Relaxed point defects in FeCo3B4 (Pm)

Each is one defect in a periodic cell, named by the atoms that it adds and removes. Nearby atoms may have rearranged, and its site needn't be the most stable one. Unless it was free, the lattice is the bulk crystal's, which may come from another functional.

Cu in place of one Fe atom (B48Co36CuFe11, net moment 10 μB), relaxed in r2SCAN:
96
Lattice="-7.7928 0 -5.1542 7.8948 0 -5.2442 -0.051 -9.0355 5.1992" pbc="T T T"
B 0.064 -1.53 -8.852
B -0.919 0 -8.487
Co 1.048 -3.016 -7.829
Co -2.88 0 -7.794
Co 1.031 0 -7.818
Co -0.922 -4.516 -7.061
Co 2.996 -1.501 -7.086
Co -0.918 -1.52 -7.045
B 1.071 -4.513 -6.338
B -2.85 -1.508 -6.312
B 1.069 -1.511 -6.33
B -1.909 -3.014 -5.951
B 2.022 -3.01 -5.977
B -5.782 0 -5.963
B -1.9 0 -5.952
B 2.01 0 -5.962
B 5.875 0 -6.032
Fe 0.066 -5.999 -5.198
Fe -3.869 -3.003 -5.179
Fe 0.061 -3.02 -5.201
Fe 3.991 -3.001 -5.225
Fe -3.857 0 -5.184
Fe 0.06 0 -5.2
Fe 3.971 0 -5.225
Co 1.963 -7.572 -4.47
Co 2.006 -4.51 -4.46
Co 1.995 -1.51 -4.458
Co 5.94 -1.473 -4.489
Co -1.904 -7.563 -4.444
Co -1.931 -4.51 -4.434
Co -5.88 -1.464 -4.425
Co -1.923 -1.51 -4.437
B 0.013 -7.505 -3.653
B -3.907 -4.516 -3.663
B 0.012 -4.517 -3.69
B 3.936 -4.519 -3.708
B -3.914 -1.502 -3.669
B 0.014 -1.505 -3.686
B 3.937 -1.503 -3.709
B 2.95 -6.023 -3.361
B 2.959 -3.014 -3.36
B 6.87 -3.017 -3.391
B 2.956 0 -3.358
B -4.885 -6.022 -3.315
B -0.974 -6.018 -3.346
B -4.894 -3.012 -3.316
B -0.968 -3.009 -3.332
B -4.898 0 -3.315
B -0.962 0 -3.336
Co -2.931 -6.025 -2.602
Co 0.996 -6.02 -2.63
Co 4.909 -6.03 -2.645
Co -2.935 -3.005 -2.6
Co 0.988 -3.016 -2.623
Co 4.913 -3.011 -2.647
Co -2.936 0 -2.624
Co 1.001 0 -2.604
Co 2.945 -7.534 -1.887
Co -0.973 -4.52 -1.861
Co 2.954 -4.518 -1.874
Co 2.955 -1.515 -1.882
Co -4.889 -7.52 -1.837
Co -0.969 -7.516 -1.846
Co -4.89 -4.518 -1.829
Co -0.959 -1.498 -1.848
B 4.934 -7.524 -1.167
B 4.943 -4.521 -1.159
B 1.031 -1.536 -1.158
B -6.813 -7.499 -1.113
B -2.902 -7.528 -1.113
B 1.018 -7.525 -1.131
B -2.9 -4.515 -1.114
B 1.02 -4.522 -1.139
B -2.909 -1.512 -1.122
B -1.96 -6.021 -0.752
B 1.971 -6.026 -0.777
B 5.897 -6.026 -0.792
B 1.96 -3.021 -0.764
B -5.884 -6.015 -0.719
B -1.947 -3.009 -0.747
Fe -3.92 -6.033 0.02
Fe 0.01 -6.015 -0.002
Fe 3.94 -6.035 -0.026
Fe 0.015 -3.037 0.001
Cu -0.033 0 -0.039
Co 1.944 -7.526 0.741
Co 1.955 -4.526 0.739
Co -1.974 -7.526 0.762
Co -1.982 -4.526 0.766
B -3.965 -7.533 1.53
B -0.037 -7.531 1.513
B 3.886 -7.532 1.49
B -0.039 -4.519 1.51
B -1.019 -6.027 1.867
Co 0.937 -6.02 2.576
Co -1.01 -7.537 3.351

Cu in place of one Co atom (B48Co35CuFe12, net moment 11.4 μB), relaxed in r2SCAN:
96
Lattice="-7.7928 0 -5.1542 7.8948 0 -5.2442 -0.051 -9.0355 5.1992" pbc="T T T"
B 0.069 -1.494 -8.891
B -0.925 -0.004 -8.528
Co 1.043 -3.004 -7.828
Co -0.916 -4.516 -7.059
Co -0.921 -1.5 -7.057
Co 3.005 -1.512 -7.074
B 1.06 -4.511 -6.344
B -2.852 -1.508 -6.313
B 1.07 -1.507 -6.339
B -1.903 -3.01 -5.951
B 2.012 -3.015 -5.972
B -5.838 -0.022 -5.984
B 2.02 -0.002 -5.972
B 5.94 0.001 -5.992
B -1.913 0.001 -5.944
Fe 0.06 -8.997 -5.206
Fe 0.06 -6.062 -5.206
Fe -3.862 -3.009 -5.178
Fe 0.063 -3.014 -5.205
Fe 3.982 -3.014 -5.223
Fe 0.062 -0.003 -5.207
Fe 3.982 -0.007 -5.224
Co 1.994 -4.545 -4.467
Co 1.996 -1.511 -4.465
Co 5.925 -1.503 -4.481
Co -1.947 -7.53 -4.437
Cu 1.974 -7.53 -4.431
Co -1.919 -4.52 -4.436
Co -5.85 -1.479 -4.422
Co -1.928 -1.509 -4.437
B -0.061 -7.53 -3.652
B -3.911 -4.516 -3.663
B 0.018 -4.53 -3.692
B 3.939 -4.51 -3.712
B -3.905 -1.514 -3.667
B 0.014 -1.514 -3.695
B 3.933 -1.508 -3.708
B 2.953 -3.015 -3.362
B 6.879 -3.005 -3.379
B 2.953 -0.004 -3.364
B -4.891 -6.019 -3.319
B -0.976 -6.02 -3.329
B 2.992 -5.997 -3.312
B -4.891 -3.009 -3.317
B -0.965 -3.018 -3.335
B -4.852 -0.026 -3.267
B -0.965 -0.006 -3.345
Co -2.942 -9.031 -2.591
Co 0.997 -9.024 -2.618
Co -2.942 -6.028 -2.591
Co 0.997 -6.035 -2.618
Co 4.926 -6.012 -2.634
Co -2.93 -3.015 -2.599
Co 0.992 -3.02 -2.629
Co 4.913 -3.009 -2.644
Co -2.917 -0.012 -2.589
Co 0.989 -0.01 -2.648
Co 2.971 -7.53 -1.885
Co -0.972 -4.523 -1.858
Co 2.954 -4.512 -1.875
Co -0.967 -1.508 -1.86
Co 2.954 -1.512 -1.876
Co -4.905 -7.53 -1.823
Co -0.981 -7.53 -1.83
Co -4.89 -4.512 -1.831
B -6.851 -7.53 -1.157
B 4.946 -7.53 -1.159
B 4.947 -4.513 -1.154
B -2.916 -7.53 -1.104
B 1.024 -7.53 -1.137
B -2.903 -4.516 -1.114
B 1.019 -4.517 -1.139
B -2.897 -1.511 -1.109
B 1.009 -1.512 -1.145
B -5.889 -6.002 -0.785
B 1.969 -6.022 -0.773
B 5.889 -6.024 -0.793
B -1.954 -3.013 -0.751
B 1.961 -3.008 -0.773
B -1.964 -6.024 -0.745
Fe -3.928 -9.018 0.028
Fe -3.928 -6.041 0.028
Fe 0.011 -6.02 -0.008
Fe 3.931 -6.016 -0.025
Fe 0.012 -3.01 -0.005
Co 1.945 -7.53 0.732
Co 1.945 -4.512 0.735
Co -1.974 -7.53 0.761
Co -1.979 -4.515 0.762
B -0.034 -7.53 1.502
B 3.877 -7.53 1.484
B -0.037 -4.51 1.505
B -3.899 -7.53 1.568
B -1.016 -6.017 1.855
Co 0.938 -6.014 2.551
Co -1.025 -7.53 3.325

Cu in place of one B atom (B47Co36CuFe12, net moment 15 μB), relaxed in r2SCAN:
96
Lattice="-7.7928 0 -5.1542 7.8948 0 -5.2442 -0.051 -9.0355 5.1992" pbc="T T T"
B 0.045 -1.516 -8.894
Co 1.035 -2.993 -7.821
Co -0.912 -4.509 -7.057
Co 3.033 -1.643 -6.956
Co -0.947 -1.53 -7.05
B 1.064 -4.51 -6.349
B -2.855 -1.513 -6.321
B 1.067 -1.516 -6.323
B -1.897 -3.013 -5.952
B 2.004 -3.031 -5.935
Fe 0.076 -9.034 -5.163
Fe 0.039 -5.988 -5.215
Fe -3.847 -3.033 -5.185
Fe 0.065 -3.015 -5.195
Fe 3.998 -3.044 -5.196
Co 1.938 -7.379 -4.56
Co 1.994 -4.545 -4.46
Co -5.905 -1.653 -4.515
Co 2.003 -1.49 -4.463
Co 5.913 -1.516 -4.488
Co -1.931 -7.517 -4.443
Co -1.913 -4.513 -4.431
Co -1.921 -1.502 -4.442
B -0.006 -7.517 -3.695
B -3.906 -4.515 -3.656
B 0.017 -4.517 -3.682
B 3.938 -4.518 -3.701
B -3.852 -1.561 -3.662
B 0.022 -1.504 -3.691
B 3.933 -1.51 -3.708
B 2.953 -3.016 -3.359
B 6.868 -3.016 -3.38
B -1.026 -9.034 -3.348
Cu 2.832 -9.034 -3.296
B -4.891 -6.017 -3.314
B -0.976 -6.017 -3.335
B 2.967 -6.03 -3.347
B -4.877 -3.003 -3.303
B -0.956 -3.013 -3.338
Co 4.942 -6.008 -2.65
Co -2.939 -9.034 -2.613
Co -2.937 -6.012 -2.595
Co 0.984 -6.04 -2.621
Co -2.902 -3.024 -2.605
Co 0.998 -3.017 -2.637
Co 4.907 -3.021 -2.64
Co 0.788 -9.034 -2.526
Co -0.963 -4.524 -1.858
Co 2.953 -4.54 -1.879
Co -0.939 -1.519 -1.853
Co 2.946 -1.501 -1.883
Co -4.898 -7.532 -1.838
Co -0.998 -7.503 -1.85
Co 2.982 -7.389 -1.756
Co -4.891 -4.492 -1.834
B 4.967 -7.518 -1.162
B 4.953 -4.513 -1.159
B 1.01 -1.506 -1.174
B -6.834 -7.527 -1.129
B -2.906 -7.52 -1.122
B 1.016 -7.517 -1.124
B -2.891 -4.519 -1.114
B 1.013 -4.522 -1.15
B -2.877 -1.515 -1.117
B 2.027 -9.034 -0.855
B -1.947 -9.034 -0.767
B 5.929 -9.034 -0.778
B -5.861 -5.997 -0.776
B -1.948 -6.02 -0.752
B 5.891 -6.011 -0.8
B -1.952 -3.021 -0.754
B 1.982 -3.036 -0.821
B -5.88 -9.034 -0.674
B 1.953 -6.002 -0.736
Fe -3.886 -9.034 -0.042
Fe 0.013 -9.034 -0.026
Fe 3.947 -9.034 -0.046
Fe -3.898 -6 0.014
Fe 0.014 -6.018 0.004
Fe 3.947 -5.989 0.003
Fe -0.012 -3.045 -0.016
Co 1.952 -7.543 0.737
Co 1.943 -4.488 0.739
Co -1.972 -7.53 0.757
Co -1.965 -4.52 0.768
B -3.903 -7.472 1.538
B -0.029 -7.528 1.508
B 3.882 -7.523 1.491
B -0.035 -4.515 1.517
B 2.905 -9.034 1.838
B -0.99 -9.034 1.866
B -1.007 -6.02 1.862
Co -2.861 -9.034 2.633
Co 0.951 -9.034 2.586
Co 0.947 -6.015 2.563
Co -0.99 -7.514 3.346

Al in place of one Fe atom (AlB48Co36Fe11, net moment 9.2 μB), relaxed in r2SCAN:
96
Lattice="-7.7928 0 -5.1542 7.8948 0 -5.2442 -0.051 -9.0355 5.1992" pbc="T T T"
B 0.051 -1.54 -8.811
B -0.934 0 -8.439
Co 1.05 -3.02 -7.826
Co -2.875 0 -7.787
Co 1.023 0 -7.811
Co -0.922 -4.519 -7.057
Co 2.99 -1.501 -7.097
Co -0.918 -1.522 -7.014
B 1.071 -4.516 -6.334
B -2.852 -1.509 -6.305
B 1.071 -1.513 -6.318
B 5.817 0 -6.06
B 2.022 -3.012 -5.974
B -5.739 0 -5.989
B 2.005 0 -5.954
B -1.912 -3.019 -5.946
B -1.899 0 -5.94
Fe 0.067 -6.014 -5.192
Fe -3.87 -2.998 -5.177
Fe 0.064 -3.027 -5.197
Fe 3.994 -2.995 -5.226
Fe -3.852 0 -5.182
Fe 0.062 0 -5.189
Fe 3.954 0 -5.229
Co -1.891 -7.589 -4.473
Co 1.934 -7.601 -4.484
Co 2.009 -4.514 -4.462
Co 1.996 -1.512 -4.453
Co 5.953 -1.446 -4.518
Co -1.931 -4.514 -4.436
Co -1.921 -1.516 -4.435
Co -5.91 -1.435 -4.439
B -3.903 -4.518 -3.666
B 0.01 -4.522 -3.691
B 3.941 -4.518 -3.711
B -3.918 -1.506 -3.679
B 0.011 -1.51 -3.681
B 3.942 -1.502 -3.721
B 0 -7.496 -3.611
B 2.95 -6.021 -3.363
B 2.964 -3.017 -3.365
B 6.864 -3.017 -3.385
B 2.962 0 -3.363
B -4.88 -6.019 -3.32
B -0.98 -6.018 -3.34
B -4.893 -3.015 -3.318
B -0.966 -3.014 -3.333
B -4.9 0 -3.312
B -0.965 0 -3.35
Co -2.924 -6.029 -2.605
Co 0.999 -6.016 -2.627
Co 4.912 -6.033 -2.648
Co -2.931 -3.003 -2.603
Co 0.989 -3.023 -2.626
Co 4.92 -3.006 -2.65
Co -2.946 0 -2.644
Co 0.999 0 -2.597
Co -4.872 -7.513 -1.853
Co 2.939 -7.534 -1.898
Co -0.973 -4.516 -1.858
Co 2.959 -4.52 -1.875
Co 2.972 -1.522 -1.898
Co -0.969 -7.513 -1.814
Co -4.885 -4.515 -1.83
Co -0.954 -1.468 -1.819
B 4.911 -7.517 -1.183
B 4.943 -4.524 -1.16
B 1.064 -1.551 -1.189
B -6.779 -7.484 -1.144
B -2.903 -7.526 -1.106
B 1.02 -7.522 -1.119
B -2.901 -4.512 -1.115
B 1.02 -4.52 -1.135
B -2.933 -1.519 -1.138
B 1.971 -6.023 -0.774
B 5.895 -6.029 -0.795
B -1.948 -3.006 -0.75
B 1.966 -3.025 -0.765
B -5.878 -6.011 -0.72
B -1.963 -6.016 -0.747
Fe -3.921 -6.037 0.022
Fe 0.013 -6.009 0.003
Fe 3.943 -6.04 -0.027
Fe 0.016 -3.021 0.007
Al -0.037 0 -0.041
Co 1.945 -7.523 0.747
Co 1.958 -4.521 0.737
Co -1.972 -7.52 0.765
Co -1.982 -4.522 0.763
B -3.969 -7.53 1.52
B -0.04 -7.525 1.518
B 3.891 -7.533 1.479
B -0.041 -4.514 1.508
B -1.017 -6.022 1.866
Co 0.938 -6.013 2.573
Co -1.005 -7.567 3.38

Al in place of one Co atom (AlB48Co35Fe12, net moment 10.8 μB), relaxed in r2SCAN:
96
Lattice="-7.7928 0 -5.1542 7.8948 0 -5.2442 -0.051 -9.0355 5.1992" pbc="T T T"
B 0.071 -1.491 -8.888
B -0.938 -0.009 -8.522
Co 1.044 -3 -7.831
Co -0.909 -4.515 -7.057
Co -0.921 -1.495 -7.055
Co 3.007 -1.518 -7.071
B 1.051 -4.513 -6.343
B -2.858 -1.508 -6.308
B 1.072 -1.51 -6.337
B 2.01 -3.02 -5.97
B -5.847 -0.027 -6.016
B 2.017 -0.006 -5.975
B 5.942 -0.001 -5.984
B -1.902 -3.009 -5.949
B -1.919 -0.001 -5.941
Fe 0.066 -8.97 -5.189
Fe 0.066 -6.089 -5.189
Fe -3.861 -3.01 -5.176
Fe 0.064 -3.009 -5.203
Fe 3.982 -3.013 -5.221
Fe 0.063 -0.011 -5.21
Fe 3.982 -0.011 -5.227
Co 1.995 -4.563 -4.473
Co 2 -1.515 -4.466
Co 5.93 -1.501 -4.48
Co -1.961 -7.53 -4.439
Al 1.952 -7.53 -4.416
Co -1.914 -4.522 -4.435
Co -5.849 -1.461 -4.428
Co -1.934 -1.505 -4.438
B -3.909 -4.515 -3.664
B 0.02 -4.532 -3.689
B 3.947 -4.503 -3.713
B -3.896 -1.521 -3.668
B 0.013 -1.518 -3.698
B 3.935 -1.509 -3.709
B -0.109 -7.53 -3.63
B 2.953 -3.017 -3.363
B 6.879 -3.003 -3.378
B 2.954 -0.006 -3.372
B -4.89 -6.018 -3.328
B -0.989 -6.014 -3.323
B 3.031 -5.979 -3.286
B -4.891 -3.007 -3.319
B -0.965 -3.02 -3.333
B -0.964 -0.009 -3.349
B -4.813 -0.045 -3.241
Co 0.987 -0.012 -2.669
Co -2.947 -9.032 -2.587
Co 1.006 -9 -2.641
Co 1.006 -6.059 -2.641
Co -2.947 -6.027 -2.587
Co 4.942 -6.007 -2.618
Co -2.927 -3.018 -2.598
Co 0.993 -3.024 -2.631
Co 4.917 -3.005 -2.643
Co -2.902 -0.016 -2.573
Co 2.969 -7.53 -1.892
Co -0.972 -4.529 -1.856
Co 2.956 -4.505 -1.872
Co -0.96 -1.509 -1.858
Co 2.954 -1.513 -1.876
Co -4.913 -7.53 -1.832
Co -0.991 -7.53 -1.811
Co -4.89 -4.511 -1.831
B -6.866 -7.53 -1.191
B 4.949 -7.53 -1.155
B -2.923 -7.53 -1.103
B 1.02 -7.53 -1.125
B -2.909 -4.516 -1.109
B 1.021 -4.514 -1.138
B 4.952 -4.509 -1.15
B -2.891 -1.515 -1.105
B 1 -1.511 -1.143
B -5.898 -5.997 -0.817
B 1.966 -6.018 -0.776
B 5.891 -6.023 -0.785
B 1.959 -3.004 -0.771
B -1.97 -6.023 -0.742
B -1.953 -3.015 -0.75
Fe -3.949 -8.988 0.034
Fe -3.949 -6.071 0.034
Fe 0.012 -6.012 -0.011
Fe 3.931 -6.013 -0.028
Fe 0.013 -3.015 -0.004
Co 1.948 -7.53 0.725
Co 1.949 -4.509 0.733
Co -1.967 -7.53 0.756
Co -1.985 -4.519 0.761
B -0.03 -7.53 1.492
B 3.877 -7.53 1.476
B -0.038 -4.506 1.501
B -3.862 -7.53 1.58
B -1.015 -6.015 1.85
Co 0.936 -6.012 2.53
Co -1.023 -7.53 3.317

Al in place of one B atom (AlB47Co36Fe12, net moment 12.7 μB), relaxed in r2SCAN:
96
Lattice="-7.7928 0 -5.1542 7.8948 0 -5.2442 -0.051 -9.0355 5.1992" pbc="T T T"
Fe 0.136 0 -10.361
B 0.035 -1.523 -8.887
B -0.972 0 -8.546
Al 2.826 0 -8.543
Co 1.026 -3.012 -7.812
Co -2.886 0 -7.809
Co 0.853 0 -7.712
Co -0.916 -4.515 -7.057
Co 3.018 -1.621 -7.007
Co -0.946 -1.534 -7.046
B 1.06 -4.515 -6.348
B -2.852 -1.516 -6.321
B 1.06 -1.525 -6.31
B -1.897 -3.02 -5.954
B -1.892 0 -5.964
B 2.052 0 -6.012
B 5.956 0 -5.995
B 2.003 -3.033 -5.943
B -5.818 0 -5.861
Fe 0.036 -6 -5.219
Fe -3.845 -3.045 -5.197
Fe 0.065 -3.023 -5.194
Fe 3.992 -3.034 -5.203
Fe -3.821 0 -5.228
Fe 0.063 0 -5.212
Fe 3.984 0 -5.244
Co 1.959 -7.353 -4.526
Co 1.992 -4.541 -4.462
Co -5.885 -1.683 -4.481
Co 2 -1.496 -4.458
Co 5.91 -1.51 -4.492
Co -1.934 -7.525 -4.447
Co -1.916 -4.521 -4.435
Co -1.912 -1.517 -4.448
B -0.016 -7.512 -3.688
B -3.905 -4.53 -3.661
B 0.013 -4.521 -3.685
B 3.938 -4.505 -3.706
B -3.819 -1.599 -3.684
B 0.021 -1.505 -3.688
B 3.932 -1.507 -3.709
B 2.95 -3.012 -3.359
B 6.866 -3.018 -3.38
B 2.953 0 -3.358
B -4.894 -6.023 -3.314
B -0.978 -6.018 -3.335
B 2.975 -6.005 -3.347
B -4.869 -3.03 -3.302
B -0.958 -3.016 -3.335
B -0.949 0 -3.337
Co -2.939 -6.019 -2.599
Co 0.975 -6.024 -2.613
Co 4.941 -5.996 -2.648
Co -2.903 -3.04 -2.603
Co 0.995 -3.014 -2.637
Co 4.905 -3.016 -2.644
Co -2.878 0 -2.604
Co 1.001 0 -2.607
Co -0.967 -4.52 -1.858
Co 2.95 -4.533 -1.879
Co -0.954 -1.509 -1.854
Co 2.951 -1.502 -1.876
Co -4.893 -7.534 -1.831
Co -0.997 -7.501 -1.847
Co 2.967 -7.415 -1.808
Co -4.893 -4.503 -1.834
B 4.954 -7.526 -1.168
B 4.95 -4.518 -1.16
B 1.015 -1.506 -1.161
B -6.829 -7.53 -1.116
B -2.904 -7.52 -1.122
B 1.009 -7.511 -1.111
B -2.894 -4.517 -1.115
B 1.009 -4.521 -1.149
B -2.89 -1.51 -1.123
B -5.869 -5.998 -0.78
B -1.948 -6.015 -0.755
B 5.884 -6.019 -0.8
B -1.96 -3.016 -0.755
B 1.974 -3.038 -0.825
B 1.952 -6.002 -0.743
Fe -3.896 -5.99 0.003
Fe 0.014 -6.013 0.005
Fe 3.941 -6.001 -0.004
Fe -0.015 -3.035 -0.02
Co 1.949 -7.539 0.741
Co 1.941 -4.494 0.737
Co -1.963 -7.519 0.751
Co -1.967 -4.515 0.764
B -0.03 -7.531 1.512
B 3.881 -7.529 1.49
B -3.87 -7.436 1.515
B -0.038 -4.515 1.515
B -1.009 -6.02 1.864
Co 0.944 -6.022 2.562
Co -1.005 -7.527 3.345

Sn in place of one Fe atom (B48Co36Fe11Sn, net moment 8.9 μB), relaxed in r2SCAN:
96
Lattice="-7.7928 0 -5.1542 7.8948 0 -5.2442 -0.051 -9.0355 5.1992" pbc="T T T"
B 0.04 -1.577 -8.733
B -0.977 0 -8.328
Co 1.055 -3.031 -7.819
Co -2.888 0 -7.759
Co 1.021 0 -7.783
Co -0.923 -4.526 -7.054
Co 2.992 -1.499 -7.1
Co -0.924 -1.537 -6.975
B 1.072 -4.515 -6.333
B -2.856 -1.519 -6.291
B 1.076 -1.519 -6.309
B -5.642 0 -6.056
B 5.712 0 -6.098
B 2.024 -3.016 -5.972
B -1.913 -3.031 -5.938
B -1.897 0 -5.925
B 2.007 0 -5.946
Fe 0.065 -6.008 -5.191
Fe -3.865 -3.01 -5.176
Fe 0.069 -3.04 -5.195
Fe 3.988 -3.009 -5.229
Fe -3.842 0 -5.181
Fe 0.069 0 -5.19
Fe 3.936 0 -5.214
Co 1.954 -7.582 -4.485
Co 2.011 -4.521 -4.463
Co 1.997 -1.52 -4.456
Co 5.917 -1.471 -4.489
Co -1.927 -7.564 -4.444
Co -1.932 -4.517 -4.437
Co -5.89 -1.453 -4.44
Co -1.915 -1.523 -4.438
B -3.903 -4.515 -3.667
B 0.007 -4.526 -3.693
B 3.941 -4.521 -3.712
B -3.914 -1.508 -3.684
B 0.022 -1.516 -3.703
B 3.94 -1.508 -3.723
B -0.011 -7.459 -3.534
B 2.951 -6.021 -3.364
B 2.967 -3.026 -3.374
B 6.854 -3.031 -3.375
B -0.96 0 -3.368
B 2.965 0 -3.364
B -4.877 -6.009 -3.329
B -0.99 -6.004 -3.33
B -4.892 -3.015 -3.319
B -0.966 -3.022 -3.344
B -4.905 0 -3.318
Co 4.908 -6.029 -2.654
Co -2.95 0 -2.671
Co -2.925 -6.02 -2.598
Co 1.004 -6.004 -2.62
Co -2.936 -3.006 -2.609
Co 0.996 -3.039 -2.643
Co 4.919 -3.015 -2.643
Co 1.016 0 -2.629
Co -4.852 -7.491 -1.86
Co 2.941 -7.536 -1.901
Co -0.974 -4.51 -1.854
Co 2.962 -4.525 -1.877
Co -0.964 -1.5 -1.87
Co 2.992 -1.545 -1.905
Co -0.975 -7.499 -1.776
Co -4.882 -4.511 -1.832
B 4.895 -7.502 -1.184
B -6.735 -7.436 -1.202
B 4.941 -4.527 -1.161
B 1.109 -1.6 -1.247
B -2.907 -7.517 -1.092
B 1.025 -7.516 -1.11
B -2.903 -4.508 -1.116
B 1.021 -4.52 -1.134
B -2.949 -1.534 -1.139
B 1.973 -6.019 -0.772
B 5.888 -6.028 -0.793
B 1.977 -3.043 -0.766
B -5.867 -5.992 -0.721
B -1.964 -6.005 -0.739
B -1.956 -3.008 -0.748
Sn -0.058 0 -0.057
Fe -3.916 -6.025 0.023
Fe 0.017 -5.996 0.004
Fe 3.937 -6.027 -0.029
Fe 0.014 -3.027 0.009
Co 1.946 -7.516 0.743
Co 1.96 -4.515 0.736
Co -1.966 -7.513 0.762
Co -1.983 -4.518 0.762
B -3.965 -7.528 1.516
B -0.029 -7.519 1.497
B 3.889 -7.527 1.476
B -0.044 -4.51 1.506
B -1.017 -6.014 1.855
Co 0.945 -5.996 2.557
Co -1.015 -7.535 3.329

Sn in place of one Co atom (B48Co35Fe12Sn, net moment 10.4 μB), relaxed in r2SCAN:
96
Lattice="-7.7928 0 -5.1542 7.8948 0 -5.2442 -0.051 -9.0355 5.1992" pbc="T T T"
B 0.063 -1.495 -8.89
B -0.956 -0.024 -8.517
Co 1.042 -2.995 -7.832
Co -0.91 -4.504 -7.065
Co 3.011 -1.54 -7.051
Co -0.926 -1.499 -7.05
B 1.041 -4.499 -6.35
B -2.859 -1.509 -6.308
B 1.07 -1.517 -6.326
B -5.845 -0.067 -6.087
B 2.007 -3.024 -5.965
B 2.022 -0.012 -5.959
B 5.934 -0.008 -5.986
B -1.901 -3.006 -5.948
B -1.918 -0.003 -5.939
Fe 0.036 -6.065 -5.213
Fe -3.859 -3.004 -5.174
Fe 0.063 -3.014 -5.202
Fe 3.985 -3.02 -5.219
Fe 0.069 -0.019 -5.209
Fe 3.984 -0.017 -5.225
Co -1.98 -7.53 -4.455
Co 1.994 -4.553 -4.474
Co 2.004 -1.523 -4.467
Co 5.923 -1.508 -4.478
Sn 1.947 -7.53 -4.397
Co -1.921 -4.515 -4.433
Co -5.85 -1.471 -4.429
Co -1.928 -1.513 -4.442
B -3.905 -4.513 -3.667
B 0.012 -4.529 -3.691
B 3.957 -4.484 -3.714
B -3.887 -1.54 -3.669
B 0.012 -1.528 -3.706
B 3.939 -1.511 -3.712
B -0.209 -7.53 -3.591
B 2.954 -3.015 -3.366
B 6.878 -3 -3.378
B -0.962 -0.019 -3.363
B 2.96 -0.011 -3.381
B -4.884 -6.012 -3.336
B -1.007 -6 -3.318
B -4.89 -3.008 -3.321
B -0.966 -3.024 -3.333
B 3.071 -5.919 -3.22
B -4.773 -0.105 -3.175
Co 0.983 -0.027 -2.697
Co -2.947 -9.029 -2.585
Co 0.992 -9.031 -2.599
Co -2.947 -6.031 -2.585
Co 0.992 -6.028 -2.599
Co 4.96 -5.984 -2.614
Co -2.925 -3.022 -2.597
Co 0.991 -3.029 -2.633
Co 4.919 -3.001 -2.642
Co -2.884 -0.04 -2.569
Co -4.915 -7.53 -1.86
Co 2.985 -7.53 -1.866
Co -0.977 -4.525 -1.85
Co 2.96 -4.484 -1.851
Co -0.961 -1.52 -1.865
Co 2.959 -1.529 -1.882
Co -0.995 -7.53 -1.779
Co -4.885 -4.495 -1.837
B -6.908 -7.53 -1.299
B 4.949 -7.53 -1.159
B 0.99 -1.525 -1.151
B -2.932 -7.53 -1.099
B 1.023 -7.53 -1.109
B -2.91 -4.515 -1.109
B 1.019 -4.506 -1.127
B 4.954 -4.497 -1.14
B -2.889 -1.526 -1.095
B -5.896 -5.957 -0.888
B 1.971 -6.012 -0.759
B 5.883 -6.016 -0.786
B 1.956 -3 -0.766
B -1.969 -6.02 -0.74
B -1.952 -3.018 -0.749
Fe 7.829 -8.995 -0.059
Fe -3.937 -9.006 0.036
Fe -3.937 -6.053 0.036
Fe 0.018 -6.005 -0.01
Fe 3.933 -6.007 -0.026
Fe 0.012 -3.01 -0.003
Co -1.956 -7.53 0.75
Co 1.952 -7.53 0.726
Co 1.953 -4.501 0.732
Co -1.979 -4.511 0.757
B -0.023 -7.53 1.48
B 3.88 -7.53 1.465
B -0.039 -4.495 1.493
B -3.749 -7.53 1.641
B -1.013 -6.005 1.837
Co 0.932 -5.996 2.502
Co -1.034 -7.53 3.291
